Relaxed point defects in Na3Ag3As2 (R-3m)

Each is one defect in a periodic cell, named by the atoms that it adds and removes. Nearby atoms may have rearranged, and its site needn't be the most stable one. Unless it was free, the lattice is the bulk crystal's, which may come from another functional.

One As vacancy (Ag18As11Na18, charge -3), relaxed in r2SCAN:
47
Lattice="-2.8043 -8.0954 6.8101 -8.413 1.6191 6.8101 -8.413 -1.6191 -6.8101" pbc="T T T"
Ag -4.32 -0.841 -3.445
Ag -9.792 -5.514 -3.293
Ag -12.444 -0.882 -3.305
Ag -7.001 -0.825 -2.506
Ag -8.415 -3.211 -2.365
Ag -9.773 -0.821 -2.372
Na -11.428 -3.372 -1.536
Na -5.425 -3.358 -1.546
As -11.341 -6.574 -1.438
As -14.144 -1.626 -1.448
Na -8.649 -5.245 0.004
Na -11.671 -0.078 0.029
Na -5.118 -0.147 0.198
Na -14.052 -4.838 0.406
Na -8.446 -1.624 0.47
As -8.4 -8.127 1.256
As -11.329 -3.17 1.287
As -5.496 -3.151 1.331
Na -11.276 -7.046 1.642
Na -14.564 -1.389 1.659
Na -2.123 -1.249 1.838
Ag -9.85 -4.056 3.13
Ag -7.045 -4.054 3.15
Ag -8.538 -6.548 3.258
Ag -12.673 -4.035 3.287
Ag -4.21 -4.043 3.346
Ag -11.235 -1.584 3.262
Ag -13.885 -6.58 3.438
Ag -15.461 -3.91 3.445
Ag -5.595 -1.603 3.35
Na -16.76 -6.471 5.097
As -8.452 -4.802 5.14
Na -5.73 -6.333 5.212
Na -8.382 -1.711 5.162
Na -11.187 -6.237 5.288
As -14.035 -4.872 5.308
As -11.151 0.011 5.282
Na -11.08 -2.901 7.178
As -11.116 -6.439 8.144
As -5.648 -6.45 8.143
As -8.418 -1.733 8.143
Na -14.051 -4.911 8.231
Na -8.343 -4.877 8.165
Ag -12.622 -7.247 10.064
Ag -9.749 -7.249 10.121
Ag -11.156 -4.799 10.102
Na -11.269 -6.466 12.937

One As vacancy (Ag18As11Na18, charge -1), loosely relaxed in r2SCAN:
47
Lattice="-2.8043 -8.0954 6.8101 -8.413 1.6191 6.8101 -8.413 -1.6191 -6.8101" pbc="T T T"
Ag -9.846 -5.57 -3.352
Ag -12.488 -0.887 -3.359
Ag -8.292 -3.2 -3.24
Ag -7.022 -0.893 -3.179
Ag -9.738 -0.797 -2.773
Na -11.272 -3.269 -1.556
Na -5.571 -3.311 -1.597
As -11.306 -6.455 -1.465
As -14.017 -1.658 -1.43
Na -8.354 -5.062 0.128
Na -0.155 -0.015 0.089
As -11.127 -3.215 1.336
Na -8.441 -1.545 1.324
As -8.414 -8.005 1.421
As -5.715 -3.218 1.359
Na -2.765 -1.591 1.546
Na -11.28 -6.604 1.566
Na -14.117 -1.539 1.564
Ag -12.652 -4.054 3.242
Ag -15.446 -4.059 3.265
Ag -4.256 -4.062 3.301
Ag -11.232 -1.607 3.317
Ag -13.978 -6.546 3.377
Ag -7.057 -4.066 3.384
Ag -9.844 -4.037 3.386
Ag -5.652 -1.617 3.36
Ag -9.784 0.804 3.396
Ag -8.517 -6.509 3.467
Na -16.869 -6.475 5.242
Na -5.631 -6.479 5.238
Na -8.397 -1.569 5.241
Na -11.293 -6.454 5.298
As -14.076 -4.832 5.268
As -11.239 -0.017 5.337
As -8.472 -4.845 5.394
Na -14.175 -8.018 6.657
Na -11.028 -3.187 6.712
Na -8.149 -7.899 6.948
Na -5.647 -3.326 6.865
As -5.519 -6.571 8.199
As -11.153 -6.499 8.216
Na -13.952 -4.879 8.25
As -8.569 -1.63 8.188
Na -8.34 -4.818 8.357
Ag -15.447 -7.291 10.175
Ag -9.757 -7.248 10.225
Ag -11.189 -4.84 10.179

One As vacancy (Ag18As11Na18, charge -2, atomic moments summing to 0.4 μB), relaxed in r2SCAN:
47
Lattice="-2.8043 -8.0954 6.8101 -8.413 1.6191 6.8101 -8.413 -1.6191 -6.8101" pbc="T T T"
Ag -4.289 -0.842 -3.412
Ag -9.802 -5.518 -3.332
Ag -12.465 -0.875 -3.344
Ag -7.025 -0.858 -2.746
Ag -8.365 -3.21 -2.536
Ag -9.774 -0.8 -2.454
As -11.296 -6.523 -1.457
Na -5.432 -3.371 -1.545
Na -11.437 -3.339 -1.549
As -14.104 -1.625 -1.465
Na -8.608 -5.197 0.026
Na -11.627 -0.06 0.041
Na -5.111 -0.137 0.213
Na -14.021 -4.861 0.388
Na -8.438 -1.588 0.525
As -11.271 -3.176 1.296
As -5.579 -3.19 1.337
As -8.436 -8.135 1.359
Na -11.285 -6.982 1.63
Na -14.474 -1.449 1.631
Na -2.185 -1.267 1.746
Ag -9.846 -4.052 3.195
Ag -7.051 -4.068 3.227
Ag -8.54 -6.541 3.329
Ag -12.661 -4.041 3.284
Ag -4.219 -4.039 3.331
Ag -11.224 -1.591 3.283
Ag -5.626 -1.604 3.329
Ag -13.925 -6.559 3.42
Ag -15.45 -3.954 3.402
Na -16.767 -6.477 5.143
Na -5.715 -6.332 5.226
As -8.472 -4.824 5.213
Na -8.39 -1.701 5.166
Na -11.232 -6.24 5.31
As -14.062 -4.872 5.307
As -11.158 0.006 5.316
Na -11.084 -2.921 7.158
As -11.155 -6.451 8.163
As -5.634 -6.458 8.152
Na -14.043 -4.912 8.247
Na -8.347 -4.891 8.204
As -8.438 -1.694 8.169
Ag -9.761 -7.251 10.126
Ag -12.625 -7.247 10.103
Ag -11.157 -4.805 10.117
Na -11.242 -6.467 12.975

One interstitial As atom (Ag18As13Na18, charge +1), relaxed in r2SCAN:
49
Lattice="-2.8043 -8.0954 6.8101 -8.413 1.6191 6.8101 -8.413 -1.6191 -6.8101" pbc="T T T"
Ag -6.991 -0.859 -3.491
Ag -8.302 -3.359 -3.433
Ag -9.805 -0.948 -3.371
Ag -9.756 -5.643 -2.98
Na -5.567 -3.325 -1.507
As -8.354 -1.754 -1.459
Na -11.211 -3.253 -1.441
As -11.411 -6.521 -1.327
As -14.071 -1.684 -1.3
Na -8.425 -4.903 0.122
Na -14.04 -4.684 0.144
Na -5.477 -0.229 0.056
As -15.955 -1.644 0.723
As -8.314 -7.922 1.477
As -11.145 -3.213 1.475
As -5.558 -3.191 1.479
Na -2.68 -1.691 1.535
Na -8.398 -1.632 1.531
Na -11.196 -6.498 1.597
Na -13.367 -1.258 1.575
Ag -12.639 -4.061 3.382
Ag -7.027 -4.043 3.408
Ag -4.175 -4.02 3.421
Ag -4.223 0.7 3.385
Ag -7 -8.796 3.485
Ag -13.945 -6.592 3.485
Ag -8.452 -6.431 3.49
Ag -15.468 -4.278 3.461
Ag -9.829 -4.016 3.474
Ag -5.668 -1.654 3.516
Ag -11.197 -1.601 3.491
Ag -7.02 0.792 3.488
Na -8.573 -1.59 5.24
Na -11.062 -6.523 5.278
Na -5.849 -6.28 5.295
Na -16.874 -6.57 5.401
As -13.961 -4.925 5.404
As -8.446 -4.78 5.443
As -11.275 0.043 5.414
Na -3.408 -7.717 6.344
Na -13.723 -7.913 6.661
Na -11.169 -3.429 6.828
As -11.152 -6.48 8.272
As -5.569 -6.536 8.29
Na -8.346 -5.117 8.349
As -8.612 -2.09 8.285
Na -13.993 -4.825 8.384
Ag -12.634 -7.253 10.219
Ag -11.186 -4.824 10.227

One interstitial As atom (Ag18As13Na18, charge +3), relaxed in r2SCAN:
49
Lattice="-2.8043 -8.0954 6.8101 -8.413 1.6191 6.8101 -8.413 -1.6191 -6.8101" pbc="T T T"
Na -8.382 -1.716 -6.609
Ag -8.326 -3.256 -3.437
Ag -7.028 -0.842 -3.263
Na -5.584 -3.302 -1.592
Na -11.366 -3.334 -1.505
As -14.012 -1.581 -1.429
As -8.609 -1.8 -1.299
Na -8.37 -4.867 0.043
Na -14.13 -4.845 0.177
As -6.94 -0.735 0.189
As -6.068 -2.943 1.29
As -8.541 -8.167 1.444
Na -11.238 -6.512 1.453
As -11.382 -3.383 1.458
Na -14.009 -1.644 1.534
Na -2.814 -1.585 1.489
Na -8.933 -1.887 1.812
Ag -4.323 -3.947 3.072
Ag -9.816 0.661 3.325
Ag -12.64 0.776 3.345
Ag -14.076 -6.513 3.437
Ag -8.43 -6.497 3.357
Ag -15.508 -4.118 3.408
Ag -7.166 -3.959 3.373
Ag -11.358 -1.708 3.433
Ag -4.173 0.758 3.372
Ag -12.575 -8.853 3.483
Ag -9.957 -4.166 3.453
Ag -12.731 -4.104 3.486
Ag -5.658 -1.617 3.49
Na -5.387 -6.338 5.001
As -2.967 -4.848 5.018
Na -11.264 -6.419 5.211
Na -16.915 -6.437 5.267
Na -8.364 -1.557 5.282
As -11.215 -0.006 5.323
As -14.148 -4.906 5.437
As -8.417 -4.9 5.365
Na -7.428 -7.591 6.362
Na -11.043 -3.143 6.473
Na -14.155 -8.128 6.641
As -11.169 -6.942 8.104
As -8.357 -1.593 8.191
As -5.466 -6.494 8.259
Na -14.182 -5.052 8.288
Na -8.399 -4.944 8.334
Ag -11.224 -4.933 9.95
Ag -9.909 -2.403 9.981
Ag -9.817 -7.232 10.297

One interstitial As atom (Ag18As13Na18, charge -1), relaxed in r2SCAN:
49
Lattice="-2.8043 -8.0954 6.8101 -8.413 1.6191 6.8101 -8.413 -1.6191 -6.8101" pbc="T T T"
Ag -8.518 -3.293 -3.499
Ag -6.974 -0.896 -3.507
Ag -9.789 -5.692 -2.564
Na -5.703 -3.292 -1.653
Na -11.204 -3.169 -1.492
As -8.375 -1.65 -1.467
As -13.951 -1.547 -1.505
As -11.593 -6.671 -1.179
Na -5.656 -0.204 -0.158
Na -11.122 -9.645 0.048
Na -13.935 -4.869 0.06
Na -8.326 -4.789 0.261
As -15.762 -2.642 1.042
As -8.28 -7.995 1.44
As -5.577 -3.215 1.408
Na -13.403 -1.301 1.415
As -11.031 -3.209 1.453
Na -8.387 -1.571 1.544
Na -11.145 -6.439 1.633
Na -2.904 -1.527 1.562
Ag -15.507 -4.08 3.317
Ag -12.664 -3.972 3.326
Ag -12.571 -8.87 3.408
Ag -13.975 -6.43 3.396
Ag -6.976 -4.047 3.405
Ag -5.569 -1.594 3.381
Ag -6.976 -8.878 3.467
Ag -8.389 -6.483 3.469
Ag -9.801 -4.054 3.5
Ag -4.169 -4.032 3.456
Ag -11.145 -1.622 3.479
Ag -9.79 0.819 3.476
Na -16.722 -6.501 5.308
Na -5.697 -6.528 5.318
Na -11.085 -6.393 5.274
Na -8.422 -1.649 5.313
As -8.363 -4.858 5.429
As -14.044 -4.809 5.357
As -11.251 -0.02 5.445
Na -13.703 -7.876 6.548
Na -11.453 -3.178 6.703
As -11.264 -6.447 8.245
As -5.495 -6.404 8.227
Na -8.475 -4.978 8.334
Na -13.978 -4.849 8.371
As -9.408 -2.164 8.63
Ag -6.97 -7.23 10.141
Ag -9.793 -7.253 10.175
Ag -11.228 -4.834 10.294

One interstitial As atom (Ag18As13Na18, charge -3), relaxed in r2SCAN:
49
Lattice="-2.8043 -8.0954 6.8101 -8.413 1.6191 6.8101 -8.413 -1.6191 -6.8101" pbc="T T T"
Ag -4.249 -0.843 -3.389
Ag -8.458 -3.259 -3.323
Ag -9.922 -0.856 -3.308
Ag -7.097 -0.817 -3.26
As -12.807 -0.558 -1.558
Na -5.65 -3.332 -1.521
Na -11.37 -3.119 -1.543
As -11.282 -6.412 -1.385
As -8.453 -1.707 -1.285
Na -5.626 -0.137 0.037
Na -13.963 -4.998 0.073
Na -8.516 -4.584 0.134
Na -10.896 -0.085 0.47
As -5.788 -3.565 1.395
As -11.163 -3.224 1.424
As -8.532 -8.143 1.512
Na -2.846 -1.711 1.531
Na -13.983 -1.586 1.491
Na -11.133 -6.497 1.56
Na -8.301 -1.61 1.687
Ag -5.646 -1.671 3.233
Ag -14.031 -6.512 3.316
Ag -12.637 -4.096 3.329
Ag -15.437 -4.062 3.405
Ag -9.847 -4.085 3.428
Ag -4.256 -4.11 3.373
Ag -1.47 -4.068 3.374
Ag -11.246 -1.635 3.406
Ag -8.485 -6.504 3.46
Ag -6.97 0.724 3.462
Ag -9.798 0.765 3.522
Ag -7.046 -4.099 3.562
Na -5.625 -6.52 5.244
Na -11.308 -6.553 5.32
Na -16.835 -6.128 5.428
As -14.001 -4.872 5.359
Na -8.758 -1.833 5.393
As -11.351 -0.064 5.432
As -8.569 -4.945 5.476
As -6.202 -0.612 5.586
Na -8.407 1.508 6.793
Na -11.512 -3.487 7.071
As -5.215 -6.339 8.053
As -11.266 -6.439 8.317
Na -14.238 -4.968 8.328
As -8.423 -1.583 8.281
Na -8.47 -4.906 8.411
Ag -7.052 -7.408 9.52
Ag -11.219 -4.903 10.346

One interstitial As atom (Ag18As13Na18, charge +2, atomic moments summing to 0.5 μB), loosely relaxed in r2SCAN:
49
Lattice="-2.8043 -8.0954 6.8101 -8.413 1.6191 6.8101 -8.413 -1.6191 -6.8101" pbc="T T T"
Ag -6.991 -0.852 -3.476
Ag -8.299 -3.345 -3.447
Ag -9.822 -0.947 -3.362
Ag -9.791 -5.617 -3.103
Na -5.566 -3.323 -1.487
As -8.353 -1.76 -1.473
Na -11.198 -3.262 -1.444
As -11.351 -6.493 -1.345
As -14.13 -1.711 -1.268
Na -8.442 -4.907 0.12
Na -13.991 -4.739 0.139
Na -5.476 -0.217 0.061
As -15.944 -1.639 0.653
As -8.315 -7.955 1.493
As -11.164 -3.206 1.477
As -5.577 -3.186 1.5
Na -8.4 -1.635 1.523
Na -11.191 -6.501 1.6
Na -2.732 -1.69 1.563
Na -13.333 -1.241 1.587
Ag -12.633 -4.066 3.396
Ag -9.835 -4.042 3.446
Ag -7.044 -4.045 3.425
Ag -4.203 -4.028 3.439
Ag -4.234 0.703 3.425
Ag -6.995 -8.809 3.521
Ag -13.97 -6.587 3.482
Ag -8.451 -6.444 3.49
Ag -15.444 -4.222 3.483
Ag -5.686 -1.658 3.536
Ag -11.178 -1.609 3.505
Ag -7.024 0.81 3.505
Na -8.564 -1.66 5.176
Na -11.06 -6.53 5.276
Na -5.854 -6.288 5.292
Na -16.884 -6.537 5.409
As -13.982 -4.936 5.408
As -8.469 -4.801 5.44
As -11.229 0.036 5.437
Na -3.414 -7.652 6.366
Na -13.689 -7.888 6.673
Na -11.186 -3.434 6.791
As -8.493 -2.065 8.241
As -5.594 -6.55 8.3
As -11.135 -6.48 8.283
Na -8.34 -5.123 8.339
Na -14.013 -4.826 8.397
Ag -12.637 -7.246 10.213
Ag -11.189 -4.815 10.219

One interstitial Ag atom (Ag19As12Na18, charge +1), relaxed in r2SCAN:
49
Lattice="-2.8043 -8.0954 6.8101 -8.413 1.6191 6.8101 -8.413 -1.6191 -6.8101" pbc="T T T"
Na -8.21 -1.584 -5.884
Ag -8.359 -3.207 -3.281
Na -11.202 -3.162 -1.565
Na -5.498 -3.168 -1.565
As -14.086 -1.513 -1.482
As -8.368 -1.601 -1.352
Na -8.221 -4.76 -0.136
Na -14.141 -4.469 0.022
Na -5.647 -0.007 0.057
Na -11.214 -6.307 1.365
As -11.201 -3.096 1.381
As -5.482 -3.121 1.369
Na -2.736 -1.593 1.441
As -8.424 -7.985 1.476
Na -8.318 -1.641 1.527
Na -13.807 -1.439 1.488
Ag -4.145 -4.022 3.325
Ag -9.769 -3.905 3.319
Ag -6.958 -3.915 3.333
Ag -15.368 -8.815 3.421
Ag -6.911 -8.709 3.388
Ag -13.935 -6.4 3.407
Ag -8.401 -6.33 3.403
Ag -18.136 -4.036 3.371
Ag -15.349 -3.98 3.41
Ag -12.568 -3.92 3.388
Ag -11.141 -1.487 3.383
Ag -5.513 -1.543 3.39
Ag -12.557 -8.845 3.508
Ag -9.707 -8.833 3.56
Na -11.111 -6.359 5.034
As -2.795 -5.082 5.202
Na -16.838 -6.485 5.31
As -8.398 -4.636 5.329
Na -8.388 -1.384 5.284
As -10.976 0.267 5.254
Na -5.812 -6.184 5.384
As -13.948 -4.786 5.373
Na -13.746 -7.954 6.587
Na -11.111 -3.342 6.663
As -10.946 -6.502 7.88
As -5.461 -6.431 8.286
Na -8.222 -4.78 8.278
Na -14.05 -4.723 8.285
As -8.3 -1.46 8.269
Ag -12.633 -7.271 9.573
Ag -11.104 -4.708 9.606
Ag -9.773 -7.226 10.048
Ag -11.772 -6.082 11.905

As in place of one Na atom (Ag18As13Na17, charge +2), relaxed in r2SCAN:
48
Lattice="-2.8043 -8.0954 6.8101 -8.413 1.6191 6.8101 -8.413 -1.6191 -6.8101" pbc="T T T"
Ag -8.431 -3.307 -3.381
Ag -9.799 -0.803 -3.362
Ag -6.975 -0.832 -3.421
Na -11.244 -3.293 -1.516
Na -5.589 -3.273 -1.508
As -8.386 -1.667 -1.439
As -13.924 -1.544 -1.324
Na -11.311 -0.043 -0.003
Na -16.784 -0.053 0.095
Na -8.353 -4.795 0.171
As -8.398 -1.551 1.083
As -8.389 -8.064 1.412
As -10.872 -3.132 1.418
As -6.096 -2.891 1.434
Na -11.196 -6.491 1.477
Na -2.802 -1.566 1.543
Na -14.003 -1.622 1.591
Ag -12.568 -4.015 3.342
Ag -4.363 -4.006 3.301
Ag -15.386 -8.876 3.443
Ag -8.382 -6.487 3.406
Ag -13.952 -6.443 3.379
Ag -15.406 -4.062 3.361
Ag -12.599 0.793 3.371
Ag -9.828 -4.104 3.529
Ag -7.074 -4.001 3.547
Ag -11.195 -1.644 3.467
Ag -9.791 0.738 3.485
Ag -5.631 -1.576 3.577
As -2.918 -4.855 5.194
Na -8.383 -1.535 5.222
Na -11.248 -6.497 5.287
Na -5.606 -6.546 5.285
Na -16.81 -6.373 5.281
As -13.981 -4.81 5.355
As -11.307 -0.013 5.418
As -8.439 -4.981 5.474
Na -11.013 -3.188 6.473
Na -5.819 -3.347 6.722
Na -8.371 -8.069 6.79
As -11.129 -6.857 8.249
As -8.389 -1.609 8.209
As -5.536 -6.485 8.261
Na -14.028 -4.933 8.302
Na -8.405 -4.939 8.406
Ag -9.907 -2.486 10.031
Ag -11.306 -4.925 10.105
Ag -9.788 -7.224 10.403

As in place of one Na atom (Ag18As13Na17, charge +4), relaxed in r2SCAN:
48
Lattice="-2.8043 -8.0954 6.8101 -8.413 1.6191 6.8101 -8.413 -1.6191 -6.8101" pbc="T T T"
Na -8.321 -1.612 -6.621
Ag -7.019 -0.826 -3.461
Ag -8.451 -3.332 -3.298
Ag -9.85 -0.812 -3.262
As -11.272 -6.511 -1.625
Na -11.252 -3.272 -1.557
Na -5.629 -3.284 -1.532
As -8.351 -1.645 -1.42
As -13.975 -1.548 -1.384
Na -8.325 -4.927 0.046
As -8.429 -1.621 1.049
As -8.426 -8.047 1.403
As -10.634 -2.906 1.362
As -6.22 -2.848 1.405
Na -11.188 -6.488 1.509
Na -2.754 -1.521 1.536
Na -14 -1.566 1.56
Ag -15.41 -8.858 3.402
Ag -7.046 -8.897 3.384
Ag -8.452 -6.478 3.424
Ag -13.935 -6.42 3.352
Ag -15.382 -4.044 3.366
Ag -4.379 -4.033 3.397
Ag -11.256 -1.612 3.449
Ag -9.849 0.772 3.449
Ag -9.837 -4.052 3.488
Ag -12.54 -3.989 3.542
Ag -5.608 -1.593 3.542
Ag -7.065 -4.027 3.559
Na -16.828 -6.423 5.249
Na -8.401 -1.477 5.224
Na -11.271 -6.477 5.253
Na -5.601 -6.549 5.324
As -14.047 -4.865 5.395
As -11.33 -0.019 5.392
As -8.519 -4.926 5.46
Na -10.975 -3.094 6.439
Na -14.138 -8.051 6.695
Na -8.369 -8.095 6.67
Na -5.95 -3.305 6.725
As -11.164 -7.194 8.165
As -8.364 -1.555 8.237
As -5.461 -6.491 8.282
Na -14.102 -4.958 8.35
Na -8.35 -4.947 8.411
Ag -9.903 -2.495 10.014
Ag -11.318 -4.987 10.182
Ag -9.803 -7.252 10.315

As in place of one Na atom (Ag18As13Na17, charge -2), relaxed in r2SCAN:
48
Lattice="-2.8043 -8.0954 6.8101 -8.413 1.6191 6.8101 -8.413 -1.6191 -6.8101" pbc="T T T"
Ag -8.34 -3.21 -3.605
As -8.24 -1.626 -1.627
Na -11.101 -3.225 -1.526
Na -5.424 -2.953 -1.505
As -11.099 -6.428 -1.386
As -13.973 -1.586 -1.425
Na -8.135 -4.691 0.037
As -9.957 -2.45 0.982
Na -7.432 -1.075 1.125
As -8.183 -7.988 1.347
As -5.303 -3.217 1.427
Na -2.87 -1.39 1.38
Na -11.153 -6.558 1.508
Na -14.068 -1.551 1.501
As -12.024 -3.701 1.71
Ag -9.67 -8.867 3.223
Ag -9.833 -4.044 3.224
Ag -7 -3.907 3.235
Ag -11.231 -1.626 3.232
Ag -9.683 0.741 3.214
Ag -12.491 -8.825 3.332
Ag -8.292 -6.391 3.317
Ag -18.149 -4.048 3.336
Ag -15.333 -4.013 3.403
Ag -5.44 -1.572 3.422
Ag -15.299 -8.823 3.45
Ag -13.903 -6.394 3.539
Ag -4.159 -4.038 3.538
Ag -12.516 -3.981 4.152
Na -8.397 -1.631 5.049
Na -10.841 -6.527 5.3
Na -16.828 -6.421 5.254
As -8.368 -4.716 5.25
As -11.031 -0.025 5.26
Na -5.764 -6.556 5.365
As -14.297 -4.917 5.606
Na -8.41 1.491 6.521
Na -5.708 -3.216 6.632
Na -13.875 -7.904 6.814
Na -10.998 -3.114 6.992
As -8.313 -1.662 8.125
As -11.035 -6.255 8.22
Na -8.278 -4.973 8.22
As -5.516 -6.31 8.266
Na -13.838 -4.76 8.435
Ag -15.275 -7.215 10.157
Ag -9.691 -7.194 10.217
Ag -11.171 -4.841 10.321

As in place of one Na atom (Ag18As13Na17, charge -4), loosely relaxed in r2SCAN:
48
Lattice="-2.8043 -8.0954 6.8101 -8.413 1.6191 6.8101 -8.413 -1.6191 -6.8101" pbc="T T T"
Ag -8.433 -3.253 -3.554
Ag -6.996 -0.834 -3.456
Na -5.46 -3.269 -1.588
Na -11.322 -3.21 -1.605
As -8.491 -1.655 -1.553
As -13.985 -1.547 -1.534
As -11.181 -6.464 -1.362
Na -13.956 -4.97 0.083
Na -8.424 -3.822 0.486
Na -10.328 -0.517 0.493
Na -6.547 -0.53 0.464
As -11.562 -3.43 1.326
As -5.249 -3.424 1.336
As -8.412 -8.114 1.393
Na -13.993 -1.609 1.392
Na -2.885 -1.556 1.417
Na -11.136 -6.436 1.524
As -8.412 -1.654 2.492
Ag -12.585 -8.893 3.228
Ag -5.616 -1.606 3.242
Ag -8.41 -6.472 3.329
Ag -9.813 -4.039 3.29
Ag -7.015 -4.021 3.277
Ag -11.167 -1.642 3.295
Ag -12.595 0.78 3.325
Ag -9.777 0.773 3.279
Ag -13.99 -6.462 3.365
Ag -15.436 -4.068 3.357
Ag -4.233 -4.068 3.538
Ag -12.61 -4.027 3.512
Na -5.835 -6.577 5.231
Na -11.185 -6.354 5.236
Na -16.683 -6.507 5.312
As -8.427 -4.938 5.34
Na -8.394 -1.661 5.256
As -11.258 0.039 5.342
As -14.1 -4.882 5.37
Na -11.193 -3.228 6.927
As -5.561 -6.381 8.131
As -11.22 -6.077 8.143
Na -8.418 -4.941 8.243
As -8.397 -1.677 8.152
Na -14.038 -4.862 8.279
Ag -9.81 -7.26 10.049
Ag -6.992 -7.279 10.083
Ag -9.834 -2.476 10.169
Ag -11.244 -4.881 10.353
Na -11.304 -6.397 13.352

As in place of one Na atom (Ag18As13Na17, charge +1, atomic moments summing to 0.5 μB), relaxed in r2SCAN:
48
Lattice="-2.8043 -8.0954 6.8101 -8.413 1.6191 6.8101 -8.413 -1.6191 -6.8101" pbc="T T T"
Ag -6.984 -0.834 -3.466
Ag -8.438 -3.313 -3.374
Ag -12.582 -0.813 -3.412
Ag -9.763 -0.846 -3.384
Ag -4.197 -0.835 -3.362
Na -11.221 -3.309 -1.542
Na -5.563 -3.32 -1.53
As -11.249 -6.524 -1.433
As -8.318 -1.66 -1.412
As -13.986 -1.639 -1.43
Na -5.861 -0.358 0.362
Na -8.268 -4.273 0.473
As -9.153 -1.11 0.929
As -8.335 -8.117 1.427
As -5.494 -3.283 1.436
As -11.106 -3.133 1.389
Na -11.121 -6.505 1.493
Na -14.004 -1.632 1.517
Na -2.768 -1.642 1.562
Ag -13.922 -6.489 3.362
Ag -8.377 -6.471 3.366
Ag -15.373 -4.079 3.384
Ag -4.181 -4.12 3.399
Ag -12.566 -4.037 3.376
Ag -9.785 -4.047 3.388
Ag -6.967 -4.047 3.428
Ag -5.532 -1.65 3.411
Ag -6.982 0.778 3.444
Ag -11.205 -1.645 3.496
Ag -9.79 0.775 3.517
Na -8.377 -1.638 5.196
Na -5.718 -6.561 5.319
Na -11.169 -6.445 5.276
Na -16.889 -6.26 5.307
As -13.964 -4.908 5.351
As -8.438 -4.866 5.371
As -11.25 -0.03 5.444
Na -14.377 -7.923 6.481
Na -5.649 -3.335 6.686
Na -11.217 -3.115 6.74
As -11.215 -6.623 8.239
As -5.518 -6.516 8.248
As -8.377 -1.652 8.25
Na -14.003 -4.869 8.312
Na -8.356 -4.937 8.313
Ag -11.24 -4.941 10.245
Ag -9.802 -2.537 10.169
Na -11.238 -6.469 13.561

As in place of one Na atom (Ag18As13Na17, charge -1, atomic moments summing to 0.5 μB), loosely relaxed in r2SCAN:
48
Lattice="-2.8043 -8.0954 6.8101 -8.413 1.6191 6.8101 -8.413 -1.6191 -6.8101" pbc="T T T"
Ag -8.346 -3.212 -3.604
Na -11.098 -3.218 -1.575
As -8.267 -1.634 -1.622
Na -5.451 -2.926 -1.488
As -11.101 -6.418 -1.39
As -13.944 -1.584 -1.42
Na -8.128 -4.769 -0.032
As -9.973 -2.495 1.002
Na -7.413 -1.038 1.094
As -8.195 -7.997 1.352
As -5.343 -3.213 1.437
Na -2.889 -1.372 1.383
Na -11.122 -6.621 1.493
Na -14.08 -1.527 1.504
As -11.963 -3.7 1.666
Ag -9.676 -8.873 3.239
Ag -11.194 -1.617 3.245
Ag -9.687 0.769 3.25
Ag -12.494 -8.831 3.323
Ag -8.3 -6.401 3.323
Ag -18.146 -4.046 3.339
Ag -9.817 -4.042 3.252
Ag -6.976 -3.926 3.269
Ag -15.297 -8.819 3.44
Ag -15.344 -4.018 3.417
Ag -5.448 -1.568 3.427
Ag -13.895 -6.392 3.528
Ag -4.143 -4.023 3.522
Ag -12.543 -3.94 4.11
Na -8.378 -1.614 5.088
As -8.388 -4.719 5.249
Na -10.865 -6.555 5.32
Na -16.819 -6.427 5.251
As -11.052 -0.035 5.266
Na -5.769 -6.566 5.367
As -14.256 -4.918 5.596
Na -8.404 1.521 6.526
Na -5.699 -3.226 6.618
Na -13.899 -7.846 6.786
Na -11.019 -3.125 7.008
As -8.296 -1.676 8.139
As -11.053 -6.264 8.235
Na -8.282 -4.98 8.221
As -5.502 -6.292 8.263
Na -13.843 -4.759 8.443
Ag -15.281 -7.222 10.156
Ag -9.691 -7.195 10.231
Ag -11.163 -4.832 10.32

As in place of one Na atom (Ag18As13Na17, charge -3, atomic moments summing to 0.5 μB), relaxed in r2SCAN:
48
Lattice="-2.8043 -8.0954 6.8101 -8.413 1.6191 6.8101 -8.413 -1.6191 -6.8101" pbc="T T T"
Ag -8.435 -3.256 -3.562
Ag -7.004 -0.836 -3.473
Na -5.484 -3.27 -1.604
Na -11.284 -3.23 -1.608
As -8.486 -1.65 -1.563
As -13.99 -1.614 -1.531
As -11.185 -6.464 -1.377
Na -13.938 -4.962 0.087
Na -8.36 -3.845 0.448
Na -10.4 -0.459 0.444
Na -6.485 -0.55 0.424
As -11.456 -3.371 1.347
As -5.273 -3.417 1.331
As -8.406 -8.108 1.387
Na -13.997 -1.601 1.407
Na -2.88 -1.561 1.425
Na -11.133 -6.447 1.51
As -8.519 -1.604 2.441
Ag -12.589 -8.9 3.226
Ag -5.614 -1.626 3.242
Ag -8.419 -6.469 3.328
Ag -9.822 -4.04 3.297
Ag -7.006 -4.028 3.276
Ag -11.193 -1.626 3.34
Ag -12.609 0.793 3.335
Ag -9.785 0.775 3.334
Ag -13.98 -6.468 3.384
Ag -15.435 -4.072 3.375
Ag -4.221 -4.063 3.519
Ag -12.626 -4.019 3.47
Na -5.841 -6.58 5.241
Na -11.196 -6.382 5.226
Na -16.679 -6.488 5.314
As -8.449 -4.896 5.315
Na -8.395 -1.656 5.257
As -14.057 -4.867 5.376
As -11.292 0.045 5.364
Na -2.91 -7.974 6.562
Na -11.191 -3.224 6.929
As -5.579 -6.379 8.142
As -11.18 -6.176 8.176
Na -8.402 -4.939 8.24
As -8.382 -1.7 8.159
Na -14.049 -4.88 8.288
Ag -9.802 -7.262 10.105
Ag -6.991 -7.285 10.101
Ag -9.825 -2.484 10.167
Ag -11.263 -4.875 10.328
